Relaxed surfaces of Sc2NiAs (P21/m)

Miller indices refer to the conventional cell with roughly a = 5.3 Å, b = 3.8 Å, c = 7.4 Å, beta = 110.0°. A slab's termination, or an adsorbate's site, needn't be the most stable one. Unless it was free, the lattice is the bulk crystal's, which may come from another functional.

A (10-1) slab (12 As, 12 Ni and 24 Sc atoms), relaxed in r2SCAN+rVV10:
48
Lattice="3.7876 0 0 0 15.0549 0 0 0 27.6192" pbc="T T F"
Sc 0.947 0.629 7.558
Sc 0.947 4.766 7.579
Sc 0.947 8.157 7.558
Sc 0.947 12.293 7.579
As 2.841 2.711 7.916
As 2.841 10.238 7.916
Ni 2.841 6.468 8.311
Ni 2.841 13.996 8.311
Ni 0.947 2.682 9.509
Ni 0.947 10.21 9.509
As 0.947 6.461 9.762
As 0.947 13.989 9.762
Sc 2.841 0.985 10.197
Sc 2.841 8.512 10.197
Sc 2.841 4.394 10.274
Sc 2.841 11.922 10.274
Sc 0.947 2.778 12.381
Sc 0.947 10.305 12.381
Sc 0.947 6.257 12.476
Sc 0.947 13.785 12.476
As 2.841 0.758 12.976
As 2.841 8.286 12.976
Ni 2.841 4.506 13.096
Ni 2.841 12.034 13.096
Ni 0.947 0.734 14.523
Ni 0.947 8.261 14.523
As 0.947 4.482 14.643
As 0.947 12.009 14.643
Sc 2.841 6.51 15.143
Sc 2.841 14.038 15.143
Sc 2.841 2.462 15.238
Sc 2.841 9.99 15.238
Sc 0.947 0.846 17.345
Sc 0.947 8.373 17.345
Sc 0.947 4.256 17.422
Sc 0.947 11.783 17.422
As 2.841 6.306 17.857
As 2.841 13.834 17.857
Ni 2.841 2.558 18.111
Ni 2.841 10.085 18.111
Ni 0.947 6.299 19.308
Ni 0.947 13.827 19.308
As 0.947 2.529 19.703
As 0.947 10.057 19.703
Sc 2.841 0.474 20.04
Sc 2.841 8.002 20.04
Sc 2.841 4.611 20.061
Sc 2.841 12.138 20.061

A (001) slab (8 As, 8 Ni and 16 Sc atoms), relaxed in r2SCAN+rVV10:
32
Lattice="3.7876 0 0 0 10.6174 0 0 0 27.6585" pbc="T T F"
Sc 2.841 0.073 7.698
Sc 2.841 5.381 7.698
As 2.841 2.713 8.271
As 2.841 8.022 8.271
Ni 0.947 1.254 8.773
Ni 0.947 6.562 8.773
Sc 0.947 3.985 9.947
Sc 0.947 9.294 9.947
Sc 2.841 1.269 10.74
Sc 2.841 6.578 10.74
Ni 2.841 4.057 11.822
Ni 2.841 9.365 11.822
As 0.947 2.576 12.35
As 0.947 7.885 12.35
Sc 0.947 5.255 13.223
Sc 0.947 10.564 13.223
Sc 2.841 2.837 14.436
Sc 2.841 8.146 14.436
As 2.841 0.208 15.309
As 2.841 5.516 15.309
Ni 0.947 4.036 15.837
Ni 0.947 9.344 15.837
Sc 0.947 1.514 16.919
Sc 0.947 6.823 16.919
Sc 2.841 4.107 17.712
Sc 2.841 9.416 17.712
Ni 2.841 1.53 18.886
Ni 2.841 6.838 18.886
As 0.947 0.07 19.387
As 0.947 5.379 19.387
Sc 0.947 2.711 19.961
Sc 0.947 8.019 19.961

A (012) slab (20 As, 20 Ni and 40 Sc atoms), relaxed in r2SCAN+rVV10:
80
Lattice="10.6149 0 0 2.5259 10.3125 0 0 0 26.1017" pbc="T T F"
As 6.716 1.082 7.457
As 7.979 6.239 7.457
Sc 4.609 2.958 7.704
Ni 2.034 3.62 7.691
Sc 5.872 8.114 7.704
Ni 3.296 8.777 7.691
Sc 9.289 0.229 7.846
Sc 10.552 5.385 7.846
As 10.457 2.659 8.176
Sc 7.798 3.526 8.17
As 11.72 7.815 8.176
Sc 9.061 8.682 8.17
Sc 2.044 0.773 8.336
Sc 3.307 5.929 8.336
Ni 4.636 0.112 8.361
Ni 5.899 5.268 8.361
Ni 9.908 4.299 9.999
Ni 11.171 9.455 9.999
As 4.03 1.821 10.094
Sc 1.893 3.663 10.113
As 5.293 6.977 10.094
Sc 3.156 8.819 10.113
Sc 6.676 0.904 10.283
Sc 7.939 6.06 10.283
Sc 5.211 4.242 10.674
Sc 6.474 9.398 10.674
Sc 9.998 1.462 10.809
Sc 11.261 6.618 10.809
Ni 1.96 0.84 10.94
As 7.866 3.324 10.924
Ni 3.223 5.996 10.94
As 9.129 8.48 10.924
As 1.304 2.477 12.621
Ni 7.214 4.989 12.593
As 2.567 7.634 12.621
Ni 8.477 10.146 12.593
Sc 9.804 4.364 12.692
Sc 11.067 9.521 12.692
Sc 3.975 1.583 12.867
Sc 5.238 6.739 12.867
Sc 2.497 4.897 13.235
Sc 3.76 10.054 13.235
Sc 7.283 2.116 13.41
Sc 8.546 7.272 13.41
Ni 9.873 1.491 13.509
As 5.168 4.003 13.481
Ni 11.136 6.647 13.509
As 6.431 9.159 13.481
Ni 3.249 0.484 15.162
As 9.22 3.157 15.178
Ni 4.512 5.641 15.162
As 10.483 8.313 15.178
Sc 7.089 5.019 15.292
Sc 8.352 10.175 15.292
Sc 1.261 2.238 15.428
Sc 2.524 7.395 15.428
Sc 9.147 0.42 15.819
Sc 10.41 5.577 15.819
Sc 4.579 2.817 15.989
As 2.442 4.659 16.008
Sc 5.842 7.973 15.989
As 3.705 9.816 16.008
Ni 7.179 2.182 16.102
Ni 8.442 7.338 16.102
Ni 0.573 1.212 17.741
Ni 1.836 6.369 17.741
Sc 3.165 0.551 17.765
Sc 4.428 5.708 17.765
Sc 9.289 2.954 17.932
As 6.629 3.821 17.925
Sc 10.552 8.111 17.932
As 7.892 8.978 17.925
Sc 6.535 1.095 18.255
Sc 7.798 6.251 18.255
Ni 4.438 2.86 18.411
Sc 1.863 3.522 18.398
Ni 5.701 8.016 18.411
Sc 3.126 8.679 18.398
As 9.108 0.242 18.645
As 10.371 5.398 18.645

A (111) slab (16 As, 16 Ni and 32 Sc atoms), relaxed in r2SCAN+rVV10:
64
Lattice="8.345 0 0 -0.2252 13.0407 0 0 0 23.5497" pbc="T T F"
As 1.167 5.942 7.431
As 1.055 12.462 7.431
Sc 7.142 0.676 7.667
Ni 5.419 2.677 7.672
Sc 7.029 7.196 7.667
Ni 5.306 9.197 7.672
Sc 2.899 3.817 7.81
Sc 2.787 10.337 7.81
Sc 3.699 0.635 8.132
Sc 3.586 7.155 8.132
As 5.427 5.056 8.179
As 5.314 11.577 8.179
Ni 1.278 1.711 8.352
Sc 7.969 3.806 8.378
Ni 1.165 8.231 8.352
Sc 7.856 10.327 8.378
Ni 3.699 4.88 9.999
Ni 3.586 11.401 9.999
As 7.843 1.555 10.105
Sc 5.341 2.812 10.096
As 7.73 8.075 10.105
Sc 5.228 9.332 10.096
Sc 1.233 5.938 10.278
Sc 1.121 12.459 10.278
Sc 1.986 2.763 10.646
Sc 1.873 9.283 10.646
As 3.818 0.63 10.898
Sc 6.22 5.895 10.874
As 3.706 7.15 10.898
Sc 6.108 12.415 10.874
Ni 7.872 3.845 10.95
Ni 7.759 10.366 10.95
Ni 2.08 0.505 12.6
Ni 1.967 7.025 12.6
As 6.133 3.72 12.651
Sc 3.619 4.976 12.676
As 6.021 10.241 12.651
Sc 3.506 11.496 12.676
Sc 7.966 1.587 12.904
Sc 7.853 8.107 12.904
Sc 0.261 4.932 13.271
Sc 0.148 11.452 13.271
As 2.108 2.795 13.445
As 1.996 9.315 13.445
Sc 4.611 1.538 13.454
Sc 4.498 8.058 13.454
Ni 6.14 5.99 13.551
Ni 6.027 12.51 13.551
Sc 1.983 0.544 15.172
Ni 0.329 2.639 15.198
Sc 1.87 7.064 15.172
Ni 0.216 9.16 15.198
Sc 6.253 3.715 15.417
As 4.412 5.814 15.371
Sc 6.14 10.236 15.417
As 4.299 12.334 15.371
Sc 7.052 0.533 15.739
Sc 6.94 7.053 15.739
Ni 4.533 1.673 15.878
Sc 2.809 3.674 15.882
Ni 4.42 8.193 15.878
Sc 2.697 10.195 15.882
As 0.327 4.929 16.119
As 0.214 11.449 16.119
